Relaxed point defects in Cd2SrHgGeS6 (Cc)

Each is one defect in a periodic cell, named by the atoms that it adds and removes. Nearby atoms may have rearranged, and its site needn't be the most stable one. Unless it was free, the lattice is the bulk crystal's, which may come from another functional.

S in place of one Cd atom (Cd11Ge6Hg6S37Sr6, charge +3, atomic moments summing to 0.7 μB), loosely relaxed in r2SCAN:
66
Lattice="-3.9619 0 11.9045 6.535 -10.9441 0.0114 6.535 10.9441 0.0114" pbc="T T T"
Cd 6.732 -10.115 0.149
Cd 6.751 -2.634 0.115
S 6.608 9.266 0.136
S 6.829 2.012 0.235
S 6.671 -5.296 0.276
S 3.804 -6.543 1.643
S 3.42 0.485 1.773
S 9.853 -3.324 1.866
S 5.876 -6.079 2.031
S 3.382 -2.995 2.133
S 6.981 5.564 2.248
Cd 5.822 8.033 2.215
S 10.031 0.346 2.303
Cd 5.903 0.894 2.302
S 3.188 4.127 2.292
S 6.777 -1.577 2.385
S 6.736 -9.038 2.479
Ge 2.539 -4.874 2.732
Ge 8.981 -1.512 2.796
Ge 2.384 2.152 2.794
S 5.978 -4.845 3.512
Sr 9.258 2.566 4.192
Sr 2.744 -1.064 4.325
Sr 2.411 6.115 4.404
S 0.053 -2.145 4.47
S 6.59 1.5 4.626
S 2.632 -5.437 4.898
S 9.075 -1.914 5.011
S 2.674 1.891 5.016
Hg 6.789 6.524 5.583
Hg 7.022 -0.623 5.938
Cd 4.808 9.919 5.885
S 4.706 5.276 6.013
S 4.711 -9.424 6.072
Cd 4.996 2.796 6.071
S 4.791 -1.911 6.213
Hg 0.5 2.116 6.26
Cd 3.965 -4.151 6.805
S 7.874 -4.205 7.594
S 1.435 -0.405 7.734
S 7.955 3.202 7.694
S 1.499 -4.092 8.028
Cd 3.857 6.442 8.101
Cd 3.832 -8.347 8.192
Cd 3.948 -0.645 8.24
S 4.85 8.875 8.213
S 8.009 -0.375 8.296
S 4.779 -5.911 8.371
S 4.826 1.77 8.398
S 1.532 3.151 8.365
Ge 0.497 -2.211 8.607
Ge 0.456 5.025 8.676
Ge 7.012 1.504 8.783
Sr 0.679 -6.139 10.094
Sr 7.156 -2.572 10.144
Sr 0.754 0.987 10.391
S 4.532 5.787 10.427
S -2.029 1.94 10.512
S 4.502 -1.494 10.551
S 0.557 -1.978 10.846
S 0.589 5.457 10.899
S 7.155 1.919 10.993
Hg -1.779 -2.904 11.605
Hg 5.008 0.662 11.84
Hg -1.315 3.911 11.762
Cd 2.867 4.491 11.787

S in place of one Cd atom (Cd11Ge6Hg6S37Sr6, charge +1, atomic moments summing to 0.7 μB), loosely relaxed in r2SCAN:
66
Lattice="-3.9619 0 11.9045 6.535 -10.9441 0.0114 6.535 10.9441 0.0114" pbc="T T T"
Cd 6.81 -2.563 0.048
Cd 6.969 4.483 0.062
S 6.611 9.282 0.093
Cd 6.757 -10.093 0.231
S 6.998 -5.15 0.15
S 6.799 1.99 0.156
S 9.798 4.148 1.575
S 3.543 0.465 1.734
S 6.341 -6.058 1.93
S 9.818 -3.348 1.86
S 3.31 -3.183 2.157
Cd 5.772 8.14 2.197
S 6.761 -1.514 2.332
S 10.074 0.247 2.279
Cd 5.975 0.981 2.319
S 3.315 4.024 2.299
S 6.722 5.693 2.308
S 0.306 1.572 2.638
Ge 2.398 -5.102 2.655
Ge 8.94 -1.55 2.794
Ge 2.425 2.082 2.785
S 6.163 -4.876 3.456
Sr 9.446 2.567 4.045
Sr 2.592 -1.083 4.131
Sr 2.478 6.061 4.349
S -0.062 -2.129 4.526
S 6.728 1.571 4.63
S 2.547 -5.497 4.905
S 9.003 -1.937 5.018
S 2.787 1.83 5.029
Hg 6.804 6.528 5.586
Hg 6.9 -0.649 5.884
Cd 4.703 9.953 5.938
S 4.716 5.275 6.043
S 4.719 -9.386 6.139
S 4.639 -1.847 6.123
Hg 0.558 2.04 6.116
Cd 5.084 2.809 6.071
Cd 3.875 -4.13 6.719
S 7.882 -4.21 7.552
S 1.384 -0.377 7.802
S 7.925 3.312 7.862
S 1.456 -4.101 8.102
Cd 3.859 6.462 8.1
Cd 3.831 -8.222 8.222
Cd 3.908 -0.595 8.215
S 7.965 -0.336 8.233
S 1.439 3.109 8.339
S 4.822 8.899 8.259
S 4.787 -5.8 8.355
S 4.825 1.8 8.397
Ge 0.477 -2.207 8.655
Ge 0.467 5.028 8.656
Ge 7.005 1.541 8.821
Sr 7.207 -2.562 10.092
Sr 0.678 -6.115 10.424
Sr 0.632 1.001 10.44
S 4.5 5.794 10.409
S 4.574 -1.459 10.491
S -2.086 2.051 10.564
S 0.548 -1.97 10.886
S 0.68 5.478 10.863
S 7.162 1.877 11.037
Hg -1.784 -2.999 11.736
Hg -1.285 4.075 11.752
Hg 4.991 0.697 11.862

S in place of one Ge atom (Cd12Ge5Hg6S37Sr6, charge +2), loosely relaxed in r2SCAN:
66
Lattice="-3.9619 0 11.9045 6.535 -10.9441 0.0114 6.535 10.9441 0.0114" pbc="T T T"
Cd 6.75 -10.098 0.013
Cd 6.776 -2.694 0.022
S 6.615 -5.214 0.068
S 6.802 1.958 0.225
S 6.75 9.302 0.17
Cd 7.29 4.369 0.291
S 9.955 -3.207 1.681
S 3.384 0.421 1.726
S 9.839 4.089 1.833
S 3.47 4.058 1.988
Cd 5.804 -6.374 2.165
S 6.816 -8.835 2.253
S 9.943 0.387 2.327
Cd 5.881 0.752 2.264
Cd 5.892 8.18 2.259
S 3.415 -3.224 2.351
S 6.787 -1.701 2.368
S 6.763 5.684 2.408
Ge 2.482 2.219 2.648
Ge 8.975 -1.515 2.769
Ge 2.413 -5.087 2.86
Sr 2.819 6.071 4.086
Sr 2.693 -0.998 4.316
Sr 9.103 2.512 4.332
S 6.576 -5.7 4.475
S 0.031 -2.12 4.567
S 6.453 1.417 4.609
S 2.566 2.012 4.905
S 9.106 -1.966 4.986
S 2.582 -5.5 5.064
Hg 0.162 2.884 5.367
Cd 4.854 -4.454 5.822
Hg 6.945 -0.746 5.895
Hg 6.904 6.669 5.889
Cd 4.804 9.983 5.948
Cd 4.893 2.802 6.023
S 4.739 -9.365 6.067
S 4.749 -1.994 6.149
S 4.756 5.319 6.145
S 7.95 3.157 7.681
S 1.354 -0.296 7.761
S 7.806 -4.21 7.853
S 1.266 3.414 8.133
Cd 3.859 -8.296 8.162
S 4.965 -5.699 8.228
S 1.44 -3.963 8.219
Cd 3.837 -0.803 8.194
Cd 3.95 6.491 8.211
S 7.921 -0.481 8.298
S 4.785 1.658 8.302
S 4.772 8.96 8.298
Ge 0.437 -2.085 8.724
Ge 6.972 1.439 8.733
S 0.424 5.093 8.707
Sr 0.611 -6.161 10.106
Sr 7.148 -2.575 10.427
Sr 0.699 1.16 10.363
S 4.503 -1.487 10.511
S -2.03 2.079 10.469
S 4.489 5.867 10.568
S 0.527 5.278 10.715
S 0.556 -1.761 10.947
S 7.114 1.871 10.938
Hg 4.61 -6.698 11.745
Hg 4.984 0.628 11.837
Hg -1.577 -2.915 11.882

S in place of one Ge atom (Cd12Ge5Hg6S37Sr6, charge +1, atomic moments summing to 0.7 μB), relaxed in r2SCAN:
66
Lattice="-3.9619 0 11.9045 6.535 -10.9441 0.0114 6.535 10.9441 0.0114" pbc="T T T"
Cd 6.787 -2.726 0.025
Cd 7.104 4.438 0.081
S 6.749 9.309 0.143
S 6.684 -5.238 0.199
S 6.797 1.972 0.182
S 9.938 -3.223 1.705
S 3.385 0.44 1.71
S 9.867 4.04 1.817
S 3.432 4.08 2.106
Cd 5.884 0.796 2.231
Cd 5.884 8.168 2.233
S 6.806 -8.865 2.281
Cd 5.797 -6.402 2.276
S 3.398 -3.254 2.287
S 9.951 0.395 2.293
S 6.759 5.684 2.288
S 6.789 -1.664 2.351
Ge 2.464 2.208 2.684
Ge 2.403 -5.133 2.774
Ge 8.979 -1.499 2.753
Sr 2.695 6.139 4.153
Sr 2.68 -1.055 4.252
Sr 9.146 2.494 4.337
S -0.01 -2.095 4.545
S 6.493 -5.712 4.614
S 6.467 1.43 4.58
S 2.579 1.935 4.931
S 2.494 -5.514 4.985
S 9.108 -1.882 4.98
Hg 0.282 2.906 5.576
Hg 6.867 6.651 5.807
Hg 6.868 -0.768 5.85
Cd 4.904 2.798 6.021
Cd 4.817 10.062 5.978
Cd 4.713 -4.56 6.052
S 4.702 -2.035 6.104
S 4.73 5.316 6.091
S 4.765 -9.294 6.157
S 7.872 3.11 7.614
S 1.352 -0.306 7.746
S 1.396 6.699 7.913
Cd 3.841 -7.977 8.133
S 1.431 -3.949 8.154
Cd 3.841 -0.835 8.157
S 1.606 3.365 8.242
Cd 4.016 6.461 8.217
S 7.86 -0.533 8.266
S 4.764 1.619 8.288
S 4.769 8.956 8.288
S 4.435 -5.496 8.388
Ge 0.43 -2.086 8.705
Ge 6.952 1.403 8.709
S 0.61 5.011 8.782
Sr 0.823 -6.17 10.085
Sr 0.681 1.159 10.32
Sr 7.124 -2.605 10.404
S -2.04 2.133 10.417
S 4.488 -1.489 10.5
S 4.671 5.795 10.531
S 0.702 5.267 10.83
S 0.573 -1.776 10.93
S 7.126 1.859 10.909
Hg 4.726 -6.693 11.757
Hg -1.6 -2.941 11.818
Hg 4.976 0.649 11.801
Cd 2.828 -10.069 11.901

Sr in place of one S atom (Cd12Ge6Hg6S35Sr7, charge +2), loosely relaxed in r2SCAN:
66
Lattice="-3.9619 0 11.9045 6.535 -10.9441 0.0114 6.535 10.9441 0.0114" pbc="T T T"
Cd 6.69 4.524 0.026
Cd 6.952 -10.075 0.109
Cd 6.757 -2.796 0.051
S 6.635 2.016 0.121
S 6.904 9.31 0.151
S 6.839 -5.292 0.357
S 9.995 -3.066 1.584
S 3.258 0.206 1.859
S 10 4.048 1.876
Cd 5.726 0.791 2.128
S 3.649 3.739 2.12
S 9.903 0.474 2.218
Cd 5.982 8.188 2.187
S 6.772 5.676 2.319
S 6.785 -8.871 2.372
S 3.446 -3.282 2.373
S 6.77 -1.636 2.355
Cd 5.918 -6.394 2.451
Ge 8.96 -1.416 2.68
Ge 2.422 -5.155 2.761
Ge 2.437 2.045 2.776
Sr 2.89 5.996 3.683
Sr 9.219 2.457 4.321
Sr 2.649 -1.188 4.439
S 6.392 1.748 4.4
S -0.082 -2.12 4.539
S 6.689 -5.591 4.774
S 9.183 -1.813 4.888
S 2.356 -5.579 4.991
S 2.542 1.786 5.012
Hg 6.659 6.582 5.643
Hg 6.774 -0.247 5.7
Cd 4.497 -4.785 6.005
Cd 4.706 2.831 6.026
Hg 0.471 2.999 6.05
Cd 4.868 10.149 6.021
S 4.823 -9.222 6.148
S 4.896 -2.136 6.128
S 4.445 5.352 6.068
Sr 7.502 -3.334 6.624
S 1.428 -0.596 7.602
S 7.933 3.107 7.774
S 7.811 -0.63 8.087
Cd 3.936 -8.021 8.22
S 0.98 -4.291 8.222
Cd 3.917 -0.899 8.16
S 4.802 1.566 8.251
S 1.514 3.402 8.323
Cd 4.668 6.35 8.338
S 4.727 8.979 8.311
S 4.842 -5.58 8.361
Ge 0.391 -2.224 8.702
Ge 6.976 1.351 8.707
Ge 0.638 5.434 8.737
Sr 0.716 1.136 10.047
Sr 0.79 -6.401 10.499
S 4.407 -1.479 10.525
S -1.969 2.137 10.51
Sr 7.096 -2.42 10.675
S 4.632 5.689 10.701
S 0.599 -1.797 10.894
S 7.153 1.546 10.922
S 0.567 5.582 11.025
Hg 4.97 -6.62 11.742
Hg 4.787 0.75 11.765
Hg -1.487 -3.015 11.859

Sr in place of one S atom (Cd12Ge6Hg6S35Sr7, charge -2), relaxed in r2SCAN:
66
Lattice="-3.9619 0 11.9045 6.535 -10.9441 0.0114 6.535 10.9441 0.0114" pbc="T T T"
S 6.828 1.658 0.124
Sr 4.838 5.692 0.197
S 6.601 9.254 0.252
Cd 7.784 3.874 0.562
S 3.455 -6.754 1.813
S 3.305 0.418 1.782
Cd 6.175 -6.241 1.959
S 9.968 -3.392 2.039
S 6.873 -8.749 2.123
S 6.862 -1.838 2.181
S 10 0.292 2.187
Cd 5.808 0.543 2.161
S 6.881 5.678 2.376
Cd 5.918 8.287 2.394
S 3.644 4.104 2.522
Ge 2.502 2.263 2.717
S 3.664 -3.232 2.847
Ge 8.975 -1.54 2.781
Ge 2.505 -5.025 2.968
Sr 9.223 2.414 4.167
S 6.367 -5.795 4.394
Sr 2.537 -1.001 4.417
S 6.479 1.51 4.401
Sr 2.539 6.152 4.544
S -0.087 -2.156 4.732
S 2.414 1.901 4.948
S 9.033 -1.768 5
S 2.454 -5.698 5.1
Cd 4.724 -4.465 5.805
Hg 6.73 -0.671 5.76
Cd 4.731 2.723 5.782
Hg 0.157 3.13 5.969
S 4.641 -9.306 6.084
S 4.83 5.224 6.089
Hg 6.95 6.651 6.096
S 4.656 -1.951 6.176
Cd 4.751 10.069 6.211
S 7.886 -3.992 7.334
S 1.341 -0.355 7.612
S 8.026 0.106 7.872
S 7.71 3.615 7.914
S 4.685 -5.606 8.088
S 1.322 3.581 8.147
Cd 3.571 5.941 8.101
Cd 3.666 -7.998 8.153
S 4.669 1.704 8.195
Cd 3.826 -0.802 8.306
S 1.429 -3.91 8.399
S 4.752 8.697 8.375
Ge 6.838 1.761 8.694
Ge 0.437 -2.004 8.838
Ge 6.826 -5.439 8.921
Sr 8.097 -2.171 9.574
S -2.276 1.324 9.944
Sr 0.613 1.42 10.048
S 5.016 -1.821 10.323
Sr 0.15 -5.856 10.399
S 3.422 5.379 10.503
S 1.014 -1.361 10.883
S 6.953 1.972 10.932
Hg 5.119 -7.096 11.147
Cd 2.998 -2.848 11.632
S 2.747 -5.327 11.67
Hg 5.049 0.289 11.654
Hg -1.274 -3.263 11.755
Cd 2.741 -10.114 11.869

Sr in place of one S atom (Cd12Ge6Hg6S35Sr7, charge +3, atomic moments summing to 0.6 μB), relaxed in r2SCAN:
66
Lattice="-3.9619 0 11.9045 6.535 -10.9441 0.0114 6.535 10.9441 0.0114" pbc="T T T"
Cd 6.734 -2.791 0.057
Cd 0.529 0.887 0.096
S 6.599 2.109 0.136
S 6.996 9.333 0.212
S 6.817 -5.278 0.343
S 10.005 -3.076 1.597
S 10.007 4.047 1.849
S 3.273 0.227 1.866
Cd 5.74 0.811 2.129
S 3.694 3.763 2.09
S 9.903 0.446 2.205
Cd 5.999 8.213 2.207
S 6.81 -8.818 2.347
S 6.761 5.696 2.302
S 3.477 -3.301 2.388
S 6.761 -1.628 2.356
Cd 5.904 -6.342 2.46
Ge 2.416 -5.16 2.742
Ge 8.948 -1.436 2.683
Ge 2.457 2.073 2.76
Sr 2.912 5.992 3.698
Sr 9.216 2.455 4.269
Sr 2.703 -1.184 4.45
S 6.403 1.707 4.424
S -0.043 -2.11 4.552
S 6.712 -5.595 4.8
S 9.159 -1.87 4.9
S 2.346 -5.598 4.971
S 2.573 1.83 5
Hg 6.675 6.591 5.648
Hg 6.876 -0.318 5.652
Cd 4.504 -4.749 5.888
Hg 0.409 2.903 5.89
Cd 4.768 2.836 6.049
Cd 4.865 10.099 6.019
S 4.782 -9.264 6.14
S 4.456 5.35 6.079
S 4.964 -2.179 6.15
Sr 7.558 -3.4 6.757
S 1.44 -0.606 7.579
S 7.892 3.1 7.807
Cd 3.921 -0.932 8.139
S 7.84 -0.645 8.083
Cd 3.859 -8.15 8.223
S 1.004 -4.3 8.24
S 1.469 3.427 8.246
S 4.67 -5.613 8.309
S 4.788 1.537 8.256
Cd 4.759 6.339 8.341
S 4.739 8.968 8.316
Ge 0.408 -2.227 8.698
Ge 6.96 1.315 8.707
Ge 0.313 5.186 8.797
Sr 0.778 1.097 10.041
S 4.329 -1.428 10.535
S -1.884 2.194 10.507
Sr 0.755 -6.48 10.555
S 4.635 5.686 10.698
Sr 7.079 -2.027 10.835
S 0.598 -1.79 10.89
S 7.166 1.411 10.93
S 0.528 5.792 10.925
Hg 4.952 -6.586 11.836
Hg 4.709 0.803 11.789
Hg -1.442 -3.043 11.861
Cd 2.674 4.622 11.887

Sr in place of one S atom (Cd12Ge6Hg6S35Sr7, charge +1, atomic moments summing to 0.6 μB), loosely relaxed in r2SCAN:
66
Lattice="-3.9619 0 11.9045 6.535 -10.9441 0.0114 6.535 10.9441 0.0114" pbc="T T T"
Cd 6.885 -10.076 0.097
Cd 6.757 -2.779 0.126
S 6.651 2.032 0.054
S 6.913 9.307 0.212
S 6.81 -5.284 0.369
S 9.974 -3.128 1.556
S 3.302 0.23 1.834
S 9.995 3.995 1.892
Cd 5.755 0.882 2.117
S 3.616 3.772 2.089
Cd 5.944 8.153 2.21
S 9.932 0.424 2.252
S 6.767 5.66 2.287
S 6.791 -8.86 2.364
S 3.459 -3.34 2.392
S 6.81 -1.586 2.422
Cd 5.895 -6.379 2.477
Ge 9.022 -1.482 2.737
Ge 2.41 -5.21 2.77
Ge 2.445 2.053 2.756
Sr 2.858 5.986 3.747
S 6.373 2.151 4.206
Sr 2.691 -1.171 4.39
Sr 9.242 2.405 4.364
S 0.021 -2.173 4.537
S 6.629 -5.546 4.793
S 9.437 -2.07 4.854
S 2.32 -5.648 4.992
S 2.54 1.8 4.995
Hg 6.743 -0.072 5.464
Hg 6.632 6.506 5.616
Cd 4.723 2.805 6.023
Hg 0.473 3.078 6.014
Cd 4.973 10.1 6.016
Cd 4.405 -4.771 6.087
S 4.439 5.326 6.112
S 4.884 -9.278 6.15
S 4.69 -2.228 6.171
Sr 7.395 -3.04 6.568
S 1.403 -0.573 7.627
S 7.958 3.017 7.753
Cd 3.943 -8.138 8.224
S 0.987 -4.271 8.225
Cd 3.892 -0.941 8.187
S 4.842 1.49 8.215
S 7.915 -0.713 8.321
S 1.485 3.474 8.294
Cd 4.664 6.38 8.349
S 4.737 8.991 8.335
S 4.757 -5.681 8.394
Ge 0.544 5.503 8.637
Ge 0.395 -2.211 8.732
Ge 7.015 1.255 8.712
Sr 0.715 1.168 10.015
Sr 0.823 -6.394 10.436
S -1.972 2.117 10.547
S 4.387 -1.474 10.566
Sr 7.097 -2.391 10.713
S 4.661 5.696 10.707
S 0.606 -1.777 10.925
S 7.123 1.604 10.936
S 0.558 5.607 10.954
Hg 4.961 -6.589 11.717
Hg 4.806 0.748 11.807
Hg -1.472 -3.011 11.89
Cd 2.707 4.547 11.877

Hg in place of one S atom (Cd12Ge6Hg7S35Sr6, charge +2), relaxed in r2SCAN:
66
Lattice="-3.9619 0 11.9045 6.535 -10.9441 0.0114 6.535 10.9441 0.0114" pbc="T T T"
S 6.751 1.983 0.133
S 6.31 -5.148 0.181
S 6.851 9.279 0.214
Cd 7.549 4.287 0.429
S 9.998 -3.183 1.649
S 3.417 0.467 1.622
S 9.841 4.078 1.938
S 3.449 4.201 1.921
S 6.852 -8.791 2.165
Cd 5.914 0.751 2.202
S 6.804 -1.708 2.312
S 9.912 0.444 2.253
Cd 5.922 8.168 2.274
Cd 5.801 -6.389 2.381
S 3.464 -3.227 2.37
S 6.794 5.672 2.448
Ge 2.517 2.265 2.511
Ge 8.992 -1.482 2.706
Ge 2.434 -5.059 2.95
Sr 2.824 6.119 4.132
Sr 2.712 -0.944 4.267
Sr 9.096 2.504 4.426
S 6.591 -5.659 4.629
S 0.066 -2.115 4.564
S 6.454 1.383 4.556
S 2.645 2.099 4.753
S 9.161 -1.91 4.917
S 2.6 -5.479 5.128
Hg 6.95 -0.817 5.83
Hg 0.398 3.026 5.771
Hg 6.885 6.669 5.894
S 4.852 -9.328 5.976
Cd 4.92 2.815 5.962
Cd 4.86 10.037 5.957
Cd 4.865 -4.498 6.112
S 4.751 -2.002 6.089
S 4.759 5.33 6.191
S 7.952 3.183 7.624
S 1.384 -0.394 7.667
Cd 3.909 -8.226 8.011
S 7.807 -4.064 8.065
Cd 3.877 -0.783 8.114
S 1.487 -3.996 8.221
S 8.002 -0.424 8.21
S 1.461 3.244 8.18
Cd 3.802 6.544 8.193
S 4.814 1.673 8.255
S 4.793 8.961 8.285
S 4.78 -5.75 8.389
Ge 0.45 -2.14 8.684
Ge 6.998 1.454 8.659
Ge 0.423 5.02 8.87
Sr 0.439 -6.144 9.979
Sr 0.758 1.107 10.167
Sr 7.252 -2.371 10.389
S 4.527 -1.484 10.438
S -2.033 2.01 10.38
S 4.376 5.879 10.582
S 0.573 -1.753 10.903
S 7.13 1.881 10.88
Hg 3.75 -6.858 11.285
Hg 0.293 4.71 11.463
Hg 4.954 0.628 11.779
Cd 2.762 -10.153 11.9
Hg -1.476 -3.008 11.905
Cd 2.829 -2.644 11.854

Hg in place of one S atom (Cd12Ge6Hg7S35Sr6, charge +4), loosely relaxed in r2SCAN:
66
Lattice="-3.9619 0 11.9045 6.535 -10.9441 0.0114 6.535 10.9441 0.0114" pbc="T T T"
S 6.668 9.311 0.098
S 6.513 -5.126 0.336
S 6.731 2.088 0.382
S 3.387 0.47 1.621
S 9.884 -3.202 1.749
Hg 5.478 3.812 1.751
S 9.88 3.989 1.989
S 3.074 4.201 2.026
S 6.894 5.914 1.978
S 6.746 -8.904 2.225
S 3.48 -3.27 2.25
Cd 5.756 8.365 2.263
Cd 5.848 -6.441 2.429
S 6.741 -1.794 2.413
S 9.857 0.439 2.368
Cd 5.834 0.561 2.354
Ge 2.383 2.158 2.618
Ge 2.44 -5.086 2.819
Ge 8.923 -1.499 2.808
Sr 2.707 -1.092 4.214
Sr 2.529 6.244 4.274
S -0.015 -2.01 4.531
Sr 9.028 2.514 4.508
S 6.36 1.47 4.602
S 6.449 -5.864 4.789
S 2.619 1.907 4.839
S 2.431 -5.454 5.005
S 9.057 -1.811 5.023
Hg 0.359 2.542 5.643
Hg 6.808 6.773 5.828
Cd 4.652 -4.435 5.92
Hg 6.87 -0.7 5.941
S 4.733 5.358 5.971
Cd 4.782 10.023 6.01
S 4.714 -9.348 6.096
Cd 4.842 2.862 6.067
S 4.708 -1.955 6.158
S 7.907 3.244 7.615
S 7.951 -3.971 7.73
S 1.283 -0.22 7.734
Ge 0.426 5.082 8.006
Cd 3.838 -8.159 8.107
S 1.554 -3.798 8.056
Cd 3.763 -0.657 8.111
Cd 3.952 6.479 8.077
S 1.526 3.308 8.189
S 4.827 -5.656 8.302
S 7.923 -0.329 8.304
S 4.761 8.955 8.313
S 4.733 1.768 8.356
Ge 0.427 -2.033 8.681
Ge 6.927 1.568 8.726
Sr 0.844 -5.909 9.927
Sr 7.139 -2.516 10.192
Sr 0.758 1.207 10.311
S -2.023 2.053 10.408
S 4.68 5.928 10.416
S 4.456 -1.403 10.45
S 0.56 -1.73 10.913
S 7.074 2.085 10.928
Hg 4.019 -6.818 11.466
Cd 2.711 -10.096 11.825
Hg -1.629 -2.845 11.832
Cd 2.794 -2.596 11.913
Hg 5.27 0.407 11.88
Cd 4.253 4.063 11.896

Hg in place of one S atom (Cd12Ge6Hg7S35Sr6, charge -2), loosely relaxed in r2SCAN:
66
Lattice="-3.9619 0 11.9045 6.535 -10.9441 0.0114 6.535 10.9441 0.0114" pbc="T T T"
Cd 6.745 -2.783 0.022
S 6.754 -5.256 0.05
S 6.81 2 0.116
Hg 4.676 5.567 0.167
S 6.605 9.304 0.229
Cd 7.418 4.402 0.308
S 3.394 0.539 1.724
S 9.919 4.104 1.849
S 9.825 -3.242 1.939
Cd 5.959 -6.371 2.107
S 6.855 -8.832 2.186
Cd 5.879 0.894 2.198
S 3.471 -3.212 2.257
S 6.74 -1.58 2.311
S 9.891 0.454 2.267
Cd 5.804 8.038 2.266
S 6.911 5.652 2.505
S 3.58 4.106 2.694
Ge 8.911 -1.421 2.812
Ge 2.475 2.27 2.81
Ge 2.54 -5.067 2.9
Sr 2.661 -1.107 4.197
Sr 9.113 2.588 4.339
S 6.451 -5.81 4.507
S -0.021 -2.146 4.566
S 6.444 1.516 4.556
Sr 2.581 6.253 4.551
S 9.044 -1.696 5.029
S 2.439 1.71 5.012
S 2.652 -5.428 5.095
Hg 6.752 -0.679 5.842
S 4.775 -9.28 5.911
Cd 4.673 2.76 5.887
Hg 6.919 6.65 5.927
Hg 0.357 3.091 6.009
Cd 4.844 10.12 5.991
Cd 4.938 -4.517 6.083
S 4.638 -2.005 6.15
S 4.826 5.263 6.189
S 7.928 -4.039 7.475
S 7.917 3.22 7.643
S 1.32 -0.268 7.815
Cd 3.901 -8.235 8.117
S 4.677 -5.78 8.235
S 1.51 -3.869 8.232
Cd 3.802 -0.776 8.241
S 7.804 -0.407 8.193
Cd 3.764 6.386 8.19
S 4.785 8.809 8.19
S 4.744 1.676 8.257
S 1.361 3.361 8.298
Ge 0.401 -2.054 8.741
Ge 6.932 1.528 8.69
Ge 0.364 5.297 8.956
S -2.251 0.954 9.782
Sr 0.776 -6.079 10.085
Sr 7.321 -2.646 10.06
Sr 0.496 1.321 10.342
S 4.589 -1.594 10.508
S 4.584 5.878 10.534
S 7.081 1.936 10.906
S 0.528 -1.711 10.965
Hg 5.013 -7.145 11.361
Cd 2.909 -9.98 11.816
Hg -1.698 -2.794 11.801
Hg 4.973 0.579 11.756

Hg in place of one S atom (Cd12Ge6Hg7S35Sr6, charge +1, atomic moments summing to 0.7 μB), relaxed in r2SCAN:
66
Lattice="-3.9619 0 11.9045 6.535 -10.9441 0.0114 6.535 10.9441 0.0114" pbc="T T T"
S 6.781 9.258 0.14
S 6.458 -5.19 0.214
S 6.789 1.957 0.155
Cd 7.542 4.3 0.347
S 9.933 -3.211 1.701
S 3.384 0.43 1.689
S 3.238 4.117 1.912
S 9.835 4.064 1.888
S 6.759 -8.938 2.24
Cd 5.878 0.774 2.216
Cd 5.877 8.148 2.223
Cd 5.81 -6.496 2.324
S 3.421 -3.225 2.335
S 6.782 -1.681 2.324
S 9.919 0.419 2.282
S 6.803 5.672 2.41
Ge 2.423 2.197 2.614
Ge 8.967 -1.488 2.748
Ge 2.437 -5.08 2.911
Sr 2.712 6.092 4.156
Sr 2.667 -1.006 4.296
Sr 9.116 2.516 4.397
S 0.005 -2.128 4.535
S 6.51 -5.745 4.594
S 6.459 1.423 4.56
S 2.594 1.982 4.848
S 9.116 -1.914 4.957
S 2.59 -5.477 5.095
Hg 6.911 -0.788 5.816
Hg 0.373 3.01 5.848
Hg 6.864 6.646 5.855
S 4.801 -9.33 6.034
Cd 4.867 2.792 5.971
Cd 4.825 10.04 5.955
Cd 4.859 -4.514 6.098
S 4.736 -2.007 6.11
S 4.745 5.308 6.12
S 7.929 3.207 7.605
S 1.371 -0.364 7.684
S 7.854 -4.071 7.781
Cd 3.892 -8.153 8.064
S 1.479 -3.973 8.17
Cd 3.854 -0.799 8.151
S 8.004 -0.374 8.172
S 1.439 3.244 8.192
Cd 3.807 6.499 8.159
S 4.795 1.652 8.264
S 4.791 8.939 8.272
S 4.736 -5.698 8.367
Ge 0.446 -2.126 8.678
Ge 6.985 1.488 8.658
Ge 0.424 5.1 8.827
Sr 0.649 -6.134 10.021
Sr 7.28 -2.441 10.172
Sr 0.743 1.156 10.21
S -2.027 2.023 10.392
S 4.558 -1.523 10.459
S 4.519 5.839 10.514
S 0.584 -1.762 10.902
S 7.128 1.875 10.882
Hg 4.199 -6.827 11.595
Hg 0.728 5.436 11.624
Hg 4.983 0.604 11.792
Cd 2.788 -10.142 11.877
Hg -1.529 -2.98 11.853
Cd 2.841 -2.679 11.885

Hg in place of one S atom (Cd12Ge6Hg7S35Sr6, charge +3, atomic moments summing to 0.7 μB), loosely relaxed in r2SCAN:
66
Lattice="-3.9619 0 11.9045 6.535 -10.9441 0.0114 6.535 10.9441 0.0114" pbc="T T T"
Cd 7.71 4.234 0.149
S 6.754 9.328 0.126
S 6.8 1.962 0.169
S 6.511 -5.115 0.329
S 3.386 0.497 1.618
S 9.904 -3.193 1.682
S 9.845 4.057 1.877
S 3.234 4.188 1.919
S 6.862 5.928 2.02
S 6.769 -8.862 2.204
Cd 5.874 0.729 2.213
Cd 5.754 8.419 2.249
S 3.497 -3.237 2.285
S 9.932 0.429 2.265
Cd 5.809 -6.425 2.419
S 6.765 -1.682 2.351
Ge 2.42 2.24 2.567
Ge 8.956 -1.463 2.724
Ge 2.438 -5.055 2.807
Hg 5.667 3.825 3.158
Sr 2.528 6.195 4.143
Sr 2.714 -1.012 4.182
Sr 9.04 2.464 4.359
S 0.015 -2.024 4.533
S 6.372 1.37 4.615
S 6.444 -5.865 4.795
S 2.624 1.974 4.81
S 9.106 -1.86 4.94
S 2.418 -5.501 4.987
Hg 0.34 2.466 5.599
Cd 4.615 -4.454 5.891
Hg 6.917 -0.869 5.927
Hg 6.823 6.764 5.85
S 4.696 5.373 5.979
Cd 4.783 10.016 5.987
S 4.676 -9.346 6.092
S 4.68 -1.975 6.103
Cd 4.864 2.853 6.087
S 7.877 3.264 7.63
S 7.93 -3.946 7.728
S 1.323 -0.299 7.703
Ge 0.414 5.089 7.925
Cd 3.81 -8.103 8.1
S 1.454 -3.922 8.137
Cd 3.796 -0.758 8.139
S 1.524 3.32 8.13
Cd 3.924 6.511 8.093
S 4.821 -5.64 8.276
S 7.993 -0.337 8.253
S 4.76 1.688 8.314
S 4.756 8.976 8.305
Ge 0.421 -2.074 8.684
Ge 6.956 1.533 8.698
Sr 0.711 -6.039 10.09
Sr 7.22 -2.462 10.235
Sr 0.726 1.215 10.24
S 4.53 -1.492 10.431
S -2.03 2.101 10.388
S 4.554 5.917 10.455
S 0.573 -1.72 10.901
S 7.092 1.966 10.906
Hg 4.143 -6.775 11.567
Cd 2.747 -10.081 11.821
Hg -1.57 -2.887 11.835
Hg 4.99 0.603 11.772
Cd 2.828 -2.603 11.886
